Relaxed surfaces of Sc3MoN4 (P2/c)

Miller indices refer to the conventional cell with roughly a = 5.5 Å, b = 6.3 Å, c = 5.4 Å, beta = 109.2°. A slab's termination, or an adsorbate's site, needn't be the most stable one. Unless it was free, the lattice is the bulk crystal's, which may come from another functional.

A (10-1) slab (12 Mo, 48 N and 36 Sc atoms), relaxed in r2SCAN:
96
Lattice="8.8794 0 0 0.0008 8.8794 0 0 0 25.9934" pbc="T T F"
N 0.002 1.205 7.407
N 4.442 5.645 7.407
Sc 2.262 1.208 7.49
N 4.442 1.249 7.482
Sc 6.621 1.21 7.481
Sc 0 3.397 7.499
N 2.267 3.442 7.485
N 6.623 3.447 7.48
Sc 2.182 5.65 7.481
Sc 6.702 5.647 7.49
N 0.003 5.689 7.482
Sc 4.44 7.836 7.499
N 2.184 7.886 7.48
N 6.707 7.882 7.485
Mo 4.445 3.572 7.724
Mo 0.006 8.012 7.724
Mo 0.029 1.064 9.582
N 6.674 1.161 9.627
N 0.003 3.348 9.641
Mo 4.469 5.503 9.582
N 2.235 5.601 9.627
N 4.443 7.787 9.641
N 2.218 1.163 9.662
Sc 4.426 1.153 9.682
N 4.447 3.348 9.735
Sc 2.211 3.379 9.678
Sc 6.669 3.394 9.686
N 6.658 5.603 9.662
Sc 8.866 5.592 9.682
N 0.007 7.788 9.735
Sc 2.23 7.834 9.686
Sc 6.651 7.819 9.678
N 0.008 1.139 11.881
N 4.427 1.137 11.912
Sc 6.675 1.123 11.882
Sc 8.868 3.341 11.884
N 2.212 3.37 11.876
Sc 4.455 3.359 11.896
N 6.662 3.378 11.89
Sc 2.236 5.563 11.882
N 4.448 5.579 11.881
N 8.867 5.577 11.912
Sc 0.015 7.799 11.896
N 2.223 7.817 11.89
Sc 4.429 7.781 11.884
N 6.652 7.81 11.876
Mo 2.201 1.223 11.966
Mo 6.641 5.663 11.966
Mo 2.24 3.217 14.028
Mo 6.68 7.656 14.028
N 2.228 1.07 14.117
Sc 4.451 1.099 14.109
N 6.657 1.062 14.104
Sc 8.865 1.081 14.097
N 0.014 3.303 14.081
N 4.433 3.3 14.112
Sc 6.645 3.316 14.112
Sc 0.012 5.538 14.109
N 2.218 5.502 14.104
Sc 4.426 5.52 14.097
N 6.668 5.509 14.117
N 4.454 7.742 14.081
N 8.873 7.74 14.112
Sc 2.205 7.756 14.112
Sc 6.65 1.046 16.307
Sc 2.229 1.061 16.315
N 8.873 1.092 16.258
Sc 0.014 3.287 16.311
N 2.222 3.277 16.332
Sc 2.211 5.485 16.307
N 4.434 5.531 16.258
Sc 6.669 5.5 16.315
Sc 4.454 7.727 16.311
N 6.662 7.716 16.332
N 4.437 1.092 16.353
N 6.646 3.278 16.366
Mo 4.411 3.376 16.411
N 8.877 5.532 16.353
N 2.206 7.718 16.366
Mo 8.852 7.816 16.411
Mo 8.874 0.867 18.27
Mo 4.435 5.307 18.27
N 2.173 0.998 18.508
Sc 4.44 1.043 18.495
N 6.697 0.993 18.514
Sc 2.178 3.232 18.503
Sc 6.698 3.229 18.512
N 8.878 3.19 18.511
N 2.257 5.433 18.514
N 6.613 5.437 18.508
Sc 0 5.483 18.495
N 4.438 7.63 18.511
Sc 2.259 7.669 18.512
Sc 6.618 7.672 18.503
N 4.438 3.234 18.586
N 8.878 7.674 18.586

A (121) slab (20 Mo, 80 N and 60 Sc atoms), relaxed in r2SCAN:
160
Lattice="8.8794 0 0 -0.1414 17.703 0 0 0 23.8961" pbc="T T F"
Sc 1.09 1.085 7.541
N 3.31 1.08 7.542
Sc 5.562 1.123 7.531
N 7.78 1.135 7.536
N 1.079 3.346 7.508
N 5.555 3.324 7.521
N 3.246 5.516 7.537
Sc 5.51 5.503 7.543
N 7.726 5.54 7.512
N 1.043 7.719 7.494
Sc 3.262 7.71 7.516
N 5.484 7.743 7.504
Sc 7.716 7.731 7.538
Sc 1.019 9.936 7.541
N 3.239 9.931 7.542
Sc 5.491 9.974 7.531
N 7.709 9.987 7.536
N 1.009 12.198 7.508
N 5.484 12.175 7.521
N 3.175 14.368 7.537
Sc 5.439 14.354 7.543
N 7.655 14.392 7.512
N 0.972 16.571 7.494
Sc 3.191 16.561 7.516
N 5.413 16.595 7.504
Sc 7.645 16.582 7.538
Sc 3.291 3.32 7.564
Sc 3.221 12.171 7.564
Mo 7.867 3.443 7.702
Mo 7.796 12.294 7.702
Mo 0.961 5.483 7.756
Mo 0.89 14.334 7.756
N 1.089 1.088 9.705
N 5.519 1.099 9.698
Sc 7.768 1.072 9.714
N 3.312 3.291 9.706
Sc 5.511 3.293 9.722
N 7.749 3.313 9.733
Sc 3.301 5.514 9.725
N 5.496 5.503 9.733
Mo 1.125 7.749 9.672
N 3.28 7.713 9.685
Sc 5.468 7.733 9.715
N 7.731 7.719 9.692
N 1.018 9.94 9.705
Sc 7.698 9.923 9.714
N 5.448 9.951 9.698
N 3.241 12.142 9.706
Sc 5.44 12.145 9.722
N 7.678 12.165 9.733
Sc 3.23 14.365 9.725
N 5.425 14.354 9.733
Mo 1.054 16.6 9.672
N 3.209 16.565 9.685
Sc 5.397 16.585 9.715
N 7.661 16.57 9.692
Mo 3.256 1.059 9.762
Sc 1.111 3.269 9.767
N 1.06 5.519 9.763
Sc 7.698 5.54 9.768
Mo 3.185 9.911 9.762
Sc 1.04 12.12 9.767
N 0.989 14.37 9.763
Sc 7.627 14.391 9.768
Sc 5.538 1.065 11.944
N 1.108 3.26 11.942
Mo 3.363 3.277 11.889
N 5.527 3.274 11.939
Sc 1.08 5.51 11.937
N 1.057 7.734 11.941
N 5.493 7.724 11.937
Sc 7.71 7.727 11.944
Sc 5.468 9.916 11.944
N 1.037 12.112 11.942
Mo 3.292 12.128 11.889
N 5.456 12.126 11.939
Sc 1.009 14.362 11.937
N 0.986 16.585 11.941
N 5.422 16.575 11.937
Sc 7.639 16.579 11.944
N 7.753 1.047 11.956
Sc 1.1 1.053 11.952
N 3.317 1.057 11.96
Sc 7.73 3.27 11.959
N 3.282 5.506 11.957
Mo 5.447 5.504 12.007
N 7.701 5.52 11.954
Sc 3.271 7.716 11.952
Sc 1.029 9.905 11.952
N 3.246 9.908 11.96
N 7.682 9.898 11.956
Sc 7.659 12.122 11.959
N 3.212 14.358 11.957
Mo 5.376 14.355 12.007
N 7.631 14.372 11.954
Sc 3.2 16.568 11.952
Sc 1.112 3.241 14.128
N 7.75 3.262 14.133
Sc 7.699 5.512 14.129
Mo 5.553 7.721 14.134
Sc 1.041 12.092 14.128
N 7.679 12.113 14.133
Sc 7.628 14.363 14.129
Mo 5.483 16.573 14.134
Sc 3.342 1.048 14.181
Mo 7.684 1.032 14.224
N 1.078 1.062 14.204
N 5.53 1.067 14.211
N 3.314 3.278 14.163
Sc 5.509 3.267 14.171
N 1.061 5.468 14.163
Sc 3.299 5.487 14.174
N 5.498 5.49 14.19
Sc 1.041 7.709 14.182
N 3.291 7.681 14.198
N 7.72 7.693 14.191
N 1.007 9.913 14.204
Sc 3.271 9.899 14.181
N 5.459 9.919 14.211
Mo 7.614 9.883 14.224
N 3.243 12.129 14.163
Sc 5.438 12.118 14.171
N 0.99 14.319 14.163
Sc 3.228 14.339 14.174
N 5.427 14.341 14.19
N 3.22 16.533 14.198
N 7.65 16.544 14.191
Sc 0.97 16.56 14.182
Mo 7.849 3.298 16.14
Mo 7.778 12.15 16.14
Mo 0.942 5.338 16.194
Mo 0.872 14.189 16.194
Sc 5.518 5.461 16.332
Sc 5.447 14.312 16.332
Sc 1.093 1.05 16.358
N 3.325 1.037 16.392
Sc 5.548 1.071 16.38
N 7.767 1.062 16.402
N 1.084 3.24 16.384
Sc 3.3 3.278 16.353
N 5.564 3.264 16.359
N 7.73 5.434 16.388
N 3.255 5.457 16.375
N 1.029 7.645 16.36
Sc 3.248 7.658 16.366
N 5.5 7.701 16.354
Sc 7.72 7.696 16.355
Sc 1.023 9.901 16.358
N 3.255 9.889 16.392
Sc 5.477 9.922 16.38
N 7.696 9.913 16.402
N 1.013 12.092 16.384
Sc 3.229 12.13 16.353
N 5.493 12.116 16.359
N 3.184 14.308 16.375
N 7.659 14.286 16.388
N 0.959 16.497 16.36
Sc 3.177 16.509 16.366
Sc 7.649 16.547 16.355
N 5.429 16.552 16.354
